Relaxed structures from a DFT study of atomic F adsorbed on bare anatase TiO2(001)

They can include metastable forms and reference structures, such as a clean host or a free molecule. Learned potentials proposed many of the starting structures, and made any amorphous part.

A slab (FO72Ti36, net moment 1 μB), relaxed in r2SCAN+rVV10 with the first 54 atoms held:
109
Lattice="11.3252 0 0 0 11.3252 0 0 0 25" pbc="T T F"
O 3.769 2.027 5
O 7.544 2.027 5
O 11.319 2.027 5
O 3.769 5.802 5
O 7.544 5.802 5
O 11.319 5.802 5
O 3.769 9.577 5
O 7.544 9.577 5
O 11.319 9.577 5
Ti 3.769 3.681 5.552
Ti 7.544 3.681 5.552
Ti 11.319 3.681 5.552
Ti 3.769 7.456 5.552
Ti 7.544 7.456 5.552
Ti 11.319 7.456 5.552
Ti 3.769 11.231 5.552
Ti 7.544 11.231 5.552
Ti 11.319 11.231 5.552
O 1.882 0.134 5.915
O 5.657 0.134 5.915
O 9.432 0.134 5.915
O 1.882 3.909 5.915
O 5.657 3.909 5.915
O 9.432 3.909 5.915
O 1.882 7.684 5.915
O 5.657 7.684 5.915
O 9.432 7.684 5.915
O 3.769 3.637 7.476
O 7.544 3.637 7.476
O 11.319 3.637 7.476
O 3.769 7.412 7.476
O 7.544 7.412 7.476
O 11.319 7.412 7.476
O 3.769 11.187 7.476
O 7.544 11.187 7.476
O 11.319 11.187 7.476
Ti 1.881 3.761 7.87
Ti 5.657 3.761 7.87
Ti 9.432 3.761 7.87
Ti 1.881 7.536 7.87
Ti 5.657 7.536 7.87
Ti 9.432 7.536 7.87
Ti 1.881 11.311 7.87
Ti 5.657 11.311 7.87
Ti 9.432 11.311 7.87
O 1.881 1.839 8.29
O 5.657 1.839 8.29
O 9.432 1.839 8.29
O 1.881 5.614 8.29
O 5.657 5.614 8.29
O 9.432 5.614 8.29
O 1.881 9.389 8.29
O 5.657 9.389 8.29
O 9.432 9.389 8.29
O 1.912 11.277 9.849
O 9.4 11.277 9.849
O 1.826 3.729 9.871
O 5.656 3.728 9.86
O 9.486 3.729 9.871
O 1.877 7.507 9.857
O 5.656 7.497 9.86
O 9.435 7.507 9.857
O 5.656 11.281 9.858
Ti 1.856 1.861 10.275
Ti 5.656 1.879 10.286
Ti 9.456 1.861 10.275
Ti 1.838 5.632 10.29
Ti 5.656 5.649 10.293
Ti 9.475 5.632 10.29
Ti 1.911 9.409 10.25
Ti 5.656 9.426 10.269
Ti 9.402 9.409 10.25
O 11.319 9.4 10.636
O 11.319 1.704 10.673
O 3.759 1.775 10.676
O 7.554 1.775 10.676
O 3.756 5.522 10.685
O 7.556 5.522 10.685
O 11.319 5.66 10.701
O 3.777 9.3 10.659
O 7.535 9.3 10.659
O 1.845 1.92 12.236
O 9.468 1.92 12.236
O 5.656 1.979 12.239
O 1.882 9.536 12.204
O 9.43 9.536 12.204
O 5.656 9.558 12.227
O 1.855 5.787 12.256
O 5.656 5.764 12.251
O 9.457 5.788 12.255
Ti 11.319 9.521 12.521
Ti 3.759 1.768 12.592
Ti 7.554 1.768 12.593
Ti 3.753 5.536 12.593
Ti 7.559 5.536 12.593
Ti 3.776 9.335 12.594
Ti 7.536 9.336 12.594
Ti 11.319 1.582 12.673
Ti 11.318 6.119 12.735
O 3.764 0.105 13.135
O 7.549 0.105 13.135
O 3.744 3.865 13.103
O 7.569 3.865 13.103
O 3.766 7.685 13.134
O 7.546 7.685 13.134
O 11.319 7.819 13.259
O 11.319 11.222 13.257
F 11.32 2.756 14.008
O 11.316 5.319 14.371
